Relaxed structures from a DFT study of interstitial H in amorphous In-Ga-Zn oxide (In:Ga:Zn = 4:2:3)

They can include metastable forms and reference structures, such as a clean host or a free molecule. Learned potentials proposed many of the starting structures, and made any amorphous part.

A periodic cell (Ga16HIn32O96Zn24, charge +1), relaxed in HSE06:
169
Lattice="12.9054 0 0 0 12.9054 0 0 0 12.9054" pbc="T T T"
O 11.136 4.111 0.012
Ga 11.354 5.933 0.016
O 11.139 8.992 0.03
O 9.453 1.657 0.08
O 11.852 12.041 0.055
O 8.585 10.539 0.345
O 0.219 6.569 0.406
O 2.53 4.311 0.608
In 9.017 8.399 0.741
In 0.243 8.722 0.755
In 6.357 10.483 0.78
In 11.28 1.023 0.856
O 6.627 1.072 0.851
O 5.177 6.279 0.937
O 0.5 1.307 1.116
Zn 6.274 2.983 1.123
O 10.002 6.575 1.107
O 6.95 8.432 1.109
O 2.304 8.936 1.244
O 3.445 1.834 1.34
In 10.673 10.749 1.269
Ga 3.134 0.011 1.378
Zn 8.347 0.592 1.485
Zn 1.615 2.879 1.517
O 7.992 3.874 1.498
O 4.596 11.805 1.456
Zn 3.904 5.047 1.871
O 9.963 12.548 2.014
O 12.597 10.224 2.103
Zn 0.815 6.096 2.511
In 6.333 7.028 2.491
O 5.243 3.796 2.598
O 9.658 9.274 2.588
O 6.91 11.219 2.697
O 12.04 5.303 2.755
O 2.706 6.192 2.872
O 11.489 1.745 3.025
Zn 2.443 8.318 3.009
Zn 4.253 2.142 3.149
Ga 8.472 3.293 3.107
O 2.4 12.845 3.087
In 10.164 6.194 3.173
Ga 5.335 12.036 3.152
In 0.559 0.911 3.333
O 8.548 1.444 3.369
O 1.152 3.031 3.413
O 8.131 6.537 3.436
O 0.515 7.861 3.445
In 8.133 9.921 3.781
O 5.485 0.792 3.881
In 11.961 3.598 3.871
Ga 12.808 10.449 3.858
In 10.216 0.214 4
O 9.862 4.156 3.964
O 6.337 8.649 3.985
O 12.209 12.197 4.111
O 4.191 11.113 4.248
O 5.466 6.026 4.356
O 7.289 3.419 4.586
Zn 7.083 1.397 4.68
Ga 5.52 4.16 4.659
Zn 3.511 6.403 4.683
O 3.917 3.17 4.781
O 3.213 8.354 4.777
Ga 2.721 12.189 4.838
O 9.056 11.507 4.932
Ga 12.464 7.76 4.99
O 11.77 9.473 5.019
O 11.028 6.629 5.137
O 1.356 10.813 5.082
In 7.26 7.129 5.248
In 4.944 9.479 5.272
O 1.354 0.834 5.351
In 1.98 3.465 5.436
Zn 8.889 4.059 5.71
O 8.498 8.82 5.73
O 12.824 3.723 5.759
O 10.865 0.72 5.917
O 2.526 5.464 6.022
In 10.14 10.087 6.222
In 12.646 12.523 6.233
O 8.362 5.757 6.436
In 2.077 9.389 6.423
O 6.316 10.8 6.408
O 0.679 7.787 6.535
Zn 7.832 12.051 6.476
O 3.381 12.468 6.541
O 7.945 1.144 6.604
O 5.839 4.112 6.605
O 10.061 3.233 6.974
In 10.063 6.727 7.011
O 6.285 7.599 7.07
O 3.977 9.557 7.141
Zn 2.342 1.025 7.231
Ga 9.805 1.446 7.186
Ga 1.615 6.335 7.32
O 11.567 11.105 7.41
Zn 4.692 11.413 7.426
Zn 6.928 2.59 7.522
O 2.551 2.985 7.545
In 11.987 3.838 7.622
O 10.592 8.517 7.627
In 7.285 9.366 7.655
Zn 4.34 3.664 7.803
O 8.755 10.882 7.777
In 6.723 5.662 7.932
O 0.7 0.079 7.977
H 3.548 7.785 8.037
O 0.568 5.278 8.329
O 1.352 9.953 8.415
O 10.871 5.502 8.534
O 2.882 7.24 8.505
In 12.268 9.324 8.453
O 10.387 0.768 8.793
O 5.452 2.204 8.771
O 7.773 3.913 8.766
Zn 10.215 11.578 8.943
O 2.865 0.836 9.243
O 12.707 2.675 9.174
O 5.196 4.923 9.15
O 8.133 6.729 9.182
O 5.242 11.997 9.15
In 1.941 11.828 9.337
Zn 12.333 0.765 9.369
Ga 4.662 0.75 9.58
In 1.804 2.912 9.607
Ga 12.321 6.032 9.723
O 0.121 7.718 9.668
O 6.835 9.475 9.769
In 9.251 5.056 9.955
In 1.963 8.621 10.148
O 11.195 10.021 10.105
Zn 4.031 5.983 10.161
In 6.499 3.371 10.385
O 3.152 10.412 10.435
O 10.183 3.267 10.459
Ga 7.301 7.77 10.458
Zn 5.175 10.597 10.549
O 0.42 12.42 10.62
O 2.94 4.321 10.687
O 9.462 12.11 10.655
In 9.531 1.259 10.839
O 7.446 1.539 10.841
O 0.097 4.756 10.958
O 10.896 6.43 11.098
Zn 10.71 8.399 11.075
O 5.849 6.918 11.17
In 8.277 10.616 11.197
Ga 11.828 3.33 11.313
O 4.73 1.12 11.396
O 2.945 7.121 11.392
O 8.697 8.473 11.453
Zn 12.284 10.92 11.464
O 1.747 2.061 11.577
O 7.956 4.679 11.605
O 11.943 1.533 11.663
O 0.936 9.591 11.821
O 6.479 11.631 11.822
Ga 6.386 0.579 12.021
In 1.698 5.529 12.065
Ga 0.768 0.57 12.191
In 3.593 2.771 12.231
O 5.495 3.679 12.276
Zn 6.381 5.476 12.452
O 4.776 9.62 12.466
Zn 4.635 7.721 12.557
In 2.796 10.34 12.656
Zn 9.187 3.662 12.877
O 2.17 12.295 12.88

A periodic cell (Ga16HIn32O96Zn24, charge +1), relaxed in r2SCAN:
169
Lattice="12.9054 0 0 0 12.9054 0 0 0 12.9054" pbc="T T T"
O 11.159 8.917 0.043
O 9.444 1.634 0.122
O 11.156 4.077 0.096
Ga 11.352 5.907 0.093
O 11.842 11.989 0.087
O 0.215 6.564 0.443
O 8.629 10.474 0.372
O 2.534 4.314 0.61
In 9.042 8.334 0.715
In 0.293 8.723 0.706
In 6.368 10.46 0.739
In 11.288 0.98 0.861
O 6.614 1.054 0.9
O 5.179 6.27 0.93
O 0.527 1.323 1.068
O 9.956 6.501 1.145
Zn 6.237 2.968 1.151
O 6.99 8.439 1.204
Ga 3.098 0.044 1.313
O 3.444 1.861 1.296
O 2.34 8.953 1.266
In 10.713 10.687 1.299
O 4.571 11.831 1.343
Zn 8.34 0.564 1.517
Zn 1.603 2.906 1.508
O 7.961 3.866 1.495
Zn 3.882 5.056 1.867
O 9.931 12.474 2.042
O 12.626 10.155 2.136
In 6.353 6.96 2.496
O 5.228 3.84 2.619
Zn 0.823 6.14 2.615
O 9.71 9.148 2.625
O 6.91 11.305 2.615
O 12.04 5.373 2.792
O 2.715 6.215 2.89
O 11.483 1.716 3.007
Zn 2.463 8.354 3.034
Ga 5.319 12.139 3.023
O 2.4 12.863 3.039
Zn 4.184 2.187 3.12
Ga 8.474 3.288 3.099
In 10.168 6.271 3.248
In 0.558 0.904 3.318
O 8.563 1.431 3.391
O 1.135 3.044 3.397
O 8.115 6.507 3.505
O 0.567 7.882 3.621
In 8.137 9.971 3.611
O 5.474 0.861 3.809
In 11.944 3.604 3.833
Ga 12.86 10.364 3.901
In 10.238 0.168 4.006
O 9.854 4.17 3.962
O 6.444 8.695 4.039
O 4.18 11.18 4.105
O 12.241 12.142 4.098
O 5.45 6.046 4.415
O 7.266 3.424 4.572
Zn 7.062 1.404 4.665
Ga 5.492 4.147 4.677
Zn 3.465 6.392 4.725
O 3.883 3.165 4.777
O 3.296 8.363 4.776
Ga 2.728 12.229 4.814
O 9.064 11.375 4.915
Ga 12.457 7.726 5.145
O 11.768 9.454 5.082
O 1.407 10.791 5.137
O 10.96 6.649 5.247
In 4.969 9.636 5.162
O 1.376 0.842 5.334
In 7.185 7.117 5.29
In 1.949 3.435 5.474
O 12.787 3.714 5.739
Zn 8.844 4.068 5.69
O 10.861 0.649 5.927
O 2.502 5.452 6.064
O 8.48 8.557 6.183
In 12.694 12.467 6.223
In 10.145 10.046 6.292
O 6.379 10.839 6.349
Zn 7.871 12.083 6.435
O 8.216 5.713 6.469
In 2.18 9.303 6.477
O 3.503 12.563 6.452
O 7.951 1.138 6.559
O 5.798 4.051 6.629
O 0.708 7.761 6.66
O 9.995 3.222 6.94
In 9.846 6.836 7.106
O 4.115 9.623 7.089
Ga 9.808 1.427 7.176
O 6.064 7.585 7.246
Zn 2.397 1.005 7.306
H 5.125 7.853 7.355
Zn 4.735 11.496 7.412
Zn 6.949 2.538 7.526
Ga 1.71 6.321 7.47
O 11.603 11.101 7.457
O 2.522 2.974 7.601
In 11.894 3.88 7.571
O 10.683 8.521 7.7
In 7.279 9.488 7.729
O 8.794 10.972 7.784
Zn 4.329 3.567 7.863
O 0.747 0.053 7.962
In 6.698 5.529 8.003
O 0.589 5.186 8.392
O 1.429 9.923 8.43
O 10.842 5.53 8.538
In 12.347 9.314 8.497
O 2.875 7.141 8.654
O 10.382 0.781 8.794
O 5.491 2.142 8.77
O 7.801 3.843 8.802
Zn 10.288 11.598 8.958
O 12.592 2.67 9.11
O 8.144 6.722 9.117
O 5.458 11.941 9.114
O 2.995 0.64 9.194
O 5.182 4.833 9.227
Zn 12.368 0.761 9.298
In 1.964 11.778 9.38
Ga 4.754 0.654 9.584
In 1.592 3.303 9.569
Ga 12.299 6.01 9.745
O 0.088 7.696 9.794
O 6.875 9.459 9.791
In 9.26 5.051 9.991
Zn 3.933 6.058 9.999
In 2.056 8.549 10.104
O 11.218 10.009 10.139
In 6.494 3.317 10.42
O 3.236 10.383 10.443
O 10.165 3.27 10.547
Ga 7.333 7.737 10.454
Zn 5.225 10.573 10.535
O 0.393 12.43 10.595
O 2.932 4.428 10.705
O 9.556 12.092 10.692
In 9.559 1.243 10.856
O 7.468 1.503 10.877
O 0.124 4.697 10.962
O 10.886 6.362 11.148
O 5.872 6.91 11.146
Zn 10.804 8.351 11.066
In 8.364 10.591 11.208
O 4.756 1.092 11.396
O 1.73 2.114 11.429
Ga 11.813 3.321 11.386
O 8.748 8.424 11.434
O 2.982 7.16 11.497
Zn 12.303 10.933 11.469
O 7.945 4.678 11.626
O 11.931 1.515 11.675
O 0.98 9.612 11.79
O 6.542 11.613 11.813
Ga 0.796 0.633 12.113
Ga 6.399 0.557 12.063
In 1.71 5.593 12.112
In 3.565 2.781 12.151
O 5.482 3.654 12.305
Zn 6.346 5.458 12.428
Zn 4.628 7.692 12.539
O 4.832 9.586 12.456
In 2.848 10.348 12.64
O 2.167 12.324 12.793
Zn 9.179 3.642 12.893

A periodic cell (Ga16HIn32O96Zn24, charge +1), relaxed in HSE06:
169
Lattice="12.9054 0 0 0 12.9054 0 0 0 12.9054" pbc="T T T"
O 11.151 8.93 0.041
O 9.483 1.631 0.106
O 11.14 4.112 0.085
Ga 11.34 5.938 0.076
O 11.806 11.982 0.077
O 0.206 6.576 0.436
O 8.607 10.488 0.37
O 2.528 4.317 0.605
In 9.037 8.358 0.724
In 0.279 8.736 0.703
In 6.348 10.467 0.745
In 11.312 0.966 0.854
O 6.635 1.065 0.885
O 5.205 6.285 0.953
O 0.537 1.314 1.069
Zn 6.24 2.975 1.15
O 9.973 6.54 1.16
O 6.996 8.46 1.232
Ga 3.093 0.047 1.319
O 3.444 1.863 1.296
O 2.31 8.974 1.264
In 10.702 10.695 1.297
O 4.571 11.852 1.355
Zn 8.366 0.593 1.503
Zn 1.619 2.897 1.528
O 7.976 3.843 1.507
Zn 3.889 5.069 1.861
O 9.945 12.486 2.044
O 12.606 10.152 2.134
In 6.375 6.977 2.51
O 5.226 3.835 2.622
Zn 0.81 6.149 2.606
O 9.695 9.198 2.606
O 6.881 11.293 2.618
O 12.043 5.342 2.807
O 2.71 6.213 2.891
O 11.505 1.709 3.013
Zn 2.446 8.348 3.028
Ga 5.307 12.144 3.033
O 2.405 12.871 3.048
Zn 4.193 2.187 3.136
Ga 8.482 3.277 3.112
In 10.176 6.23 3.246
In 0.566 0.897 3.333
O 8.575 1.427 3.398
O 1.147 3.025 3.419
O 8.134 6.52 3.511
O 0.553 7.875 3.612
In 8.128 9.991 3.591
O 5.481 0.859 3.818
In 11.961 3.586 3.845
Ga 12.844 10.365 3.895
In 10.247 0.162 4.001
O 9.865 4.152 3.967
O 6.471 8.7 4.07
O 4.183 11.179 4.117
O 12.24 12.14 4.104
O 5.474 6.05 4.415
O 7.273 3.423 4.575
Zn 7.072 1.407 4.667
Ga 5.501 4.154 4.678
Zn 3.474 6.402 4.718
O 3.882 3.192 4.783
O 3.31 8.369 4.759
Ga 2.713 12.21 4.819
O 9.063 11.357 4.912
Ga 12.451 7.731 5.139
O 11.753 9.449 5.063
O 1.408 10.762 5.112
O 10.96 6.648 5.234
In 4.972 9.635 5.158
O 1.355 0.796 5.34
In 7.209 7.116 5.297
In 1.962 3.473 5.487
O 12.801 3.713 5.745
Zn 8.857 4.07 5.697
O 10.846 0.637 5.921
O 2.514 5.467 6.074
O 8.492 8.529 6.227
In 12.674 12.468 6.227
In 10.146 10.027 6.287
O 6.379 10.82 6.366
Zn 7.881 12.06 6.438
O 3.494 12.552 6.447
O 8.228 5.713 6.481
In 2.18 9.304 6.46
O 7.953 1.125 6.571
O 5.813 4.046 6.633
O 0.731 7.761 6.628
O 10.014 3.21 6.938
In 9.863 6.83 7.097
O 4.106 9.61 7.068
Ga 9.811 1.421 7.177
O 6.076 7.571 7.247
Zn 2.379 0.99 7.302
H 5.141 7.838 7.345
O 11.595 11.091 7.437
Zn 4.727 11.484 7.407
Zn 6.941 2.521 7.541
Ga 1.703 6.333 7.468
O 2.527 2.971 7.604
In 11.9 3.884 7.569
O 10.739 8.497 7.658
In 7.279 9.476 7.73
O 8.8 10.941 7.774
Zn 4.34 3.565 7.866
O 0.732 0.031 7.962
In 6.707 5.518 8.008
O 0.577 5.2 8.383
O 1.426 9.919 8.421
O 10.834 5.522 8.537
In 12.347 9.332 8.5
O 2.86 7.141 8.664
O 10.388 0.776 8.795
O 5.486 2.139 8.786
O 7.798 3.835 8.807
Zn 10.272 11.591 8.951
O 12.614 2.676 9.083
O 8.136 6.7 9.142
O 5.435 11.939 9.119
O 2.989 0.605 9.181
O 5.193 4.84 9.23
Zn 12.378 0.773 9.3
In 1.949 11.765 9.377
Ga 4.738 0.651 9.588
In 1.59 3.315 9.567
Ga 12.29 6.02 9.739
O 0.087 7.701 9.773
O 6.877 9.454 9.784
In 9.256 5.032 9.986
Zn 3.916 6.051 9.991
In 2.045 8.542 10.103
O 11.221 10.024 10.126
In 6.496 3.313 10.422
O 3.213 10.368 10.446
O 10.172 3.259 10.539
Ga 7.336 7.742 10.456
Zn 5.208 10.573 10.535
O 0.407 12.44 10.603
O 2.916 4.433 10.702
O 9.503 12.098 10.666
In 9.549 1.24 10.849
O 7.468 1.511 10.887
O 0.115 4.707 10.96
O 10.883 6.379 11.137
Zn 10.784 8.374 11.069
O 5.882 6.925 11.165
In 8.336 10.603 11.222
O 4.756 1.108 11.391
O 1.763 2.115 11.41
Ga 11.803 3.336 11.401
O 8.734 8.447 11.443
O 2.965 7.156 11.502
Zn 12.313 10.94 11.467
O 7.947 4.664 11.617
O 11.966 1.538 11.684
O 0.97 9.605 11.789
O 6.521 11.614 11.821
Ga 6.39 0.56 12.059
Ga 0.825 0.655 12.104
In 1.7 5.591 12.113
In 3.569 2.793 12.156
O 5.479 3.66 12.296
Zn 6.344 5.462 12.418
Zn 4.622 7.693 12.539
O 4.809 9.595 12.479
In 2.825 10.343 12.634
O 2.169 12.319 12.8
Zn 9.178 3.637 12.893

A periodic cell (Ga16HIn32O96Zn24, charge +1), relaxed in r2SCAN:
169
Lattice="12.9054 0 0 0 12.9054 0 0 0 12.9054" pbc="T T T"
O 9.456 1.623 0.098
O 11.159 4.035 0.135
Ga 11.38 5.865 0.141
O 11.256 8.942 0.061
In 2.924 10.346 0.06
O 11.891 11.978 0.115
O 8.683 10.469 0.338
O 0.246 6.556 0.442
O 2.566 4.279 0.626
In 9.028 8.338 0.731
In 6.432 10.46 0.704
In 0.334 8.709 0.786
O 6.611 1.013 0.869
In 11.306 0.979 0.861
O 5.138 6.268 0.921
O 0.559 1.294 1.098
Zn 6.227 2.929 1.135
O 9.967 6.52 1.126
O 6.935 8.414 1.06
O 3.467 1.839 1.345
In 10.725 10.682 1.333
Ga 3.122 0.048 1.403
O 2.356 8.901 1.433
O 4.496 11.692 1.44
Zn 8.346 0.553 1.494
Zn 1.616 2.891 1.521
O 7.941 3.848 1.468
Zn 3.902 5.025 1.906
O 9.964 12.5 2.025
O 12.657 10.184 2.184
In 6.27 7.04 2.481
O 5.229 3.767 2.623
Zn 0.839 6.062 2.641
O 9.672 9.172 2.622
O 6.967 11.23 2.606
O 12.007 5.373 2.725
O 11.491 1.734 3.009
O 2.725 6.161 2.956
Ga 8.436 3.297 3.086
Ga 5.359 11.941 3.11
Zn 4.22 2.113 3.193
In 10.135 6.275 3.22
Zn 2.478 8.271 3.2
O 2.418 12.853 3.157
In 0.578 0.959 3.402
O 8.534 1.44 3.355
O 1.112 3.103 3.379
O 8.08 6.526 3.41
O 0.563 7.816 3.596
O 5.47 0.715 3.821
In 11.914 3.635 3.827
In 8.121 9.902 3.776
O 9.818 4.183 3.945
Ga 12.88 10.439 3.942
In 10.215 0.215 3.994
O 6.31 8.664 3.976
O 4.271 10.921 4.188
O 12.257 12.197 4.17
O 5.436 6.015 4.373
Zn 7.043 1.367 4.644
O 7.248 3.394 4.579
Ga 5.477 4.139 4.665
O 3.868 3.147 4.801
Zn 3.494 6.293 4.805
Ga 2.881 12.009 4.774
O 9.051 11.499 4.904
O 3.237 8.26 4.989
Ga 12.451 7.72 5.103
O 11.824 9.473 5.102
O 1.449 10.784 5.143
O 10.955 6.658 5.2
In 7.233 7.131 5.226
O 1.159 1.179 5.466
In 1.889 3.373 5.492
In 4.982 9.379 5.464
O 12.743 3.918 5.719
Zn 8.819 4.068 5.682
O 8.511 8.809 5.745
O 10.796 0.737 5.923
O 2.497 5.38 6.129
In 10.153 10.122 6.221
In 12.616 12.623 6.272
O 3.538 12.743 6.294
O 8.282 5.755 6.432
O 6.346 10.824 6.375
Zn 7.83 12.094 6.451
O 7.889 1.167 6.583
O 5.785 4.126 6.612
In 2.066 9.275 6.557
O 0.609 7.716 6.685
O 9.961 3.261 6.967
O 6.202 7.715 7.009
In 9.95 6.761 7.081
Ga 9.731 1.471 7.188
O 3.894 9.912 7.225
Zn 2.362 1.029 7.269
Zn 4.774 11.708 7.322
Zn 6.896 2.627 7.505
Ga 1.656 6.287 7.468
O 11.569 11.133 7.456
In 11.892 3.852 7.572
O 2.51 2.979 7.659
O 10.485 8.563 7.692
In 7.345 9.413 7.661
Zn 4.293 3.665 7.832
O 8.778 10.967 7.76
In 6.652 5.703 7.925
O 0.713 0.07 8.001
O 0.565 5.174 8.445
In 12.191 9.288 8.511
O 1.262 9.885 8.501
O 10.849 5.515 8.557
O 2.747 7.158 8.681
O 10.364 0.822 8.785
O 5.441 2.221 8.778
O 7.75 3.94 8.763
H 3.689 9.94 8.915
Zn 10.247 11.66 8.912
O 3.041 0.505 9.103
O 12.587 2.663 9.118
O 8.156 6.757 9.098
O 5.556 12.017 9.057
O 5.165 4.944 9.168
In 1.897 11.744 9.31
Zn 12.353 0.772 9.398
Ga 4.775 0.684 9.564
In 1.583 3.31 9.595
Ga 12.284 5.963 9.8
O 6.981 9.477 9.783
O 12.859 7.705 9.876
O 3.472 10.148 9.874
In 9.226 5.053 9.97
Zn 3.88 6.082 9.967
In 1.948 8.489 10.172
O 11.171 9.997 10.202
In 6.467 3.395 10.38
Ga 7.383 7.749 10.464
Zn 5.382 10.62 10.473
O 10.16 3.282 10.56
O 0.431 12.382 10.635
O 2.948 4.415 10.719
O 9.583 12.125 10.672
In 9.52 1.268 10.838
O 7.441 1.554 10.836
O 0.147 4.658 11.007
Zn 10.868 8.284 11.124
O 10.886 6.288 11.189
O 5.926 6.929 11.165
In 8.474 10.555 11.171
O 4.74 1.047 11.391
O 1.776 2.047 11.414
Ga 11.803 3.308 11.412
O 2.992 7.146 11.508
O 8.815 8.391 11.451
Zn 12.292 10.911 11.498
O 7.936 4.682 11.62
O 11.972 1.498 11.664
O 6.61 11.614 11.795
O 1.185 9.651 11.851
Ga 6.417 0.565 12.016
In 1.746 5.566 12.145
Ga 0.833 0.594 12.153
In 3.582 2.752 12.161
O 5.483 3.644 12.292
O 4.791 9.653 12.358
Zn 6.35 5.462 12.457
Zn 4.68 7.72 12.489
Zn 9.169 3.636 12.877
O 2.22 12.304 12.862

A periodic cell (Ga16HIn32O96Zn24, charge +1), relaxed in HSE06:
169
Lattice="12.9054 0 0 0 12.9054 0 0 0 12.9054" pbc="T T T"
O 9.501 1.62 0.082
O 11.148 4.071 0.119
Ga 11.37 5.897 0.119
O 11.255 8.95 0.059
In 2.91 10.348 0.061
O 11.849 11.962 0.102
O 8.664 10.478 0.337
O 0.239 6.568 0.438
O 2.559 4.283 0.618
In 9.027 8.357 0.738
In 6.423 10.447 0.715
In 0.319 8.724 0.789
O 6.633 1.022 0.859
In 11.335 0.956 0.852
O 5.161 6.278 0.945
O 0.568 1.288 1.089
Zn 6.231 2.936 1.135
O 9.986 6.554 1.141
O 6.949 8.417 1.083
O 3.463 1.841 1.346
In 10.708 10.688 1.33
Ga 3.108 0.054 1.41
O 2.323 8.931 1.436
O 4.49 11.716 1.445
Zn 8.378 0.587 1.48
Zn 1.629 2.883 1.534
O 7.957 3.826 1.482
Zn 3.907 5.036 1.902
O 9.983 12.512 2.028
O 12.63 10.187 2.188
In 6.296 7.041 2.496
O 5.228 3.764 2.626
Zn 0.826 6.07 2.631
O 9.655 9.213 2.607
O 6.944 11.201 2.611
O 12.006 5.348 2.745
O 11.513 1.728 3.016
O 2.72 6.163 2.953
Ga 8.443 3.289 3.102
Ga 5.359 11.956 3.1
Zn 4.23 2.117 3.205
In 10.14 6.239 3.22
Zn 2.462 8.262 3.194
O 2.408 12.861 3.166
In 0.583 0.965 3.428
O 8.548 1.439 3.362
O 1.119 3.091 3.391
O 8.096 6.533 3.428
O 0.548 7.814 3.583
O 5.481 0.717 3.825
In 11.927 3.62 3.839
In 8.119 9.905 3.778
Ga 12.868 10.447 3.941
In 10.224 0.211 3.991
O 9.827 4.168 3.952
O 6.318 8.653 3.992
O 4.279 10.93 4.175
O 12.268 12.206 4.195
O 5.452 6.01 4.38
Zn 7.056 1.371 4.647
O 7.254 3.393 4.585
Ga 5.484 4.142 4.675
O 3.868 3.165 4.808
Zn 3.497 6.295 4.8
Ga 2.875 11.986 4.762
O 9.056 11.496 4.9
O 3.251 8.262 4.976
Ga 12.447 7.728 5.092
O 11.814 9.472 5.09
O 1.464 10.744 5.104
O 10.958 6.662 5.19
In 7.244 7.135 5.24
In 4.978 9.397 5.436
O 1.134 1.198 5.487
In 1.893 3.379 5.505
O 12.745 3.909 5.724
Zn 8.83 4.077 5.689
O 8.504 8.823 5.734
O 10.777 0.739 5.919
O 2.493 5.381 6.128
In 10.15 10.108 6.214
In 12.585 12.649 6.286
O 3.511 12.715 6.288
O 8.302 5.765 6.444
O 6.337 10.815 6.382
In 2.072 9.27 6.538
Zn 7.84 12.072 6.452
O 7.889 1.154 6.597
O 5.802 4.12 6.621
O 0.631 7.716 6.653
O 9.972 3.254 6.971
O 6.243 7.689 7.035
In 9.979 6.748 7.073
Ga 9.728 1.47 7.195
O 3.896 9.883 7.204
Zn 2.348 1.019 7.266
Zn 4.752 11.689 7.328
O 11.557 11.129 7.435
Zn 6.888 2.611 7.523
Ga 1.649 6.29 7.459
In 11.895 3.853 7.57
O 2.519 2.977 7.669
O 10.519 8.545 7.663
In 7.328 9.411 7.656
Zn 4.307 3.664 7.844
O 8.776 10.933 7.751
In 6.671 5.692 7.937
O 0.695 0.058 8.002
O 0.553 5.186 8.437
In 12.191 9.306 8.504
O 1.261 9.882 8.481
O 10.845 5.506 8.556
O 2.729 7.153 8.683
O 10.366 0.814 8.787
O 5.438 2.216 8.801
O 7.75 3.926 8.773
H 3.675 9.919 8.916
Zn 10.23 11.645 8.908
O 3.045 0.46 9.079
O 12.607 2.67 9.094
O 8.158 6.73 9.133
O 5.54 12.016 9.063
O 5.18 4.95 9.177
In 1.878 11.732 9.295
Zn 12.359 0.789 9.411
Ga 4.761 0.678 9.572
In 1.579 3.329 9.588
Ga 12.277 5.974 9.793
O 6.98 9.473 9.778
O 12.857 7.713 9.851
O 3.457 10.131 9.867
In 9.225 5.033 9.969
Zn 3.861 6.072 9.952
In 1.936 8.482 10.168
O 11.191 10.021 10.185
In 6.474 3.386 10.387
Ga 7.392 7.754 10.467
Zn 5.372 10.612 10.469
O 10.167 3.267 10.552
O 9.522 12.128 10.646
O 0.454 12.391 10.641
O 2.929 4.424 10.716
In 9.507 1.263 10.831
O 7.439 1.553 10.853
O 0.137 4.67 11.004
Zn 10.853 8.315 11.118
O 10.885 6.309 11.177
O 5.944 6.946 11.188
In 8.438 10.568 11.187
O 4.737 1.058 11.391
O 1.813 2.053 11.387
Ga 11.795 3.319 11.423
O 2.973 7.141 11.507
O 8.808 8.419 11.458
Zn 12.324 10.912 11.499
O 7.94 4.663 11.616
O 12.012 1.517 11.665
O 1.186 9.644 11.847
O 6.584 11.606 11.812
Ga 6.404 0.56 12.02
Ga 0.868 0.621 12.137
In 1.735 5.566 12.144
In 3.586 2.769 12.163
O 5.481 3.649 12.284
Zn 6.352 5.467 12.447
O 4.771 9.652 12.387
Zn 4.67 7.713 12.489
Zn 9.174 3.63 12.882
O 2.218 12.3 12.871
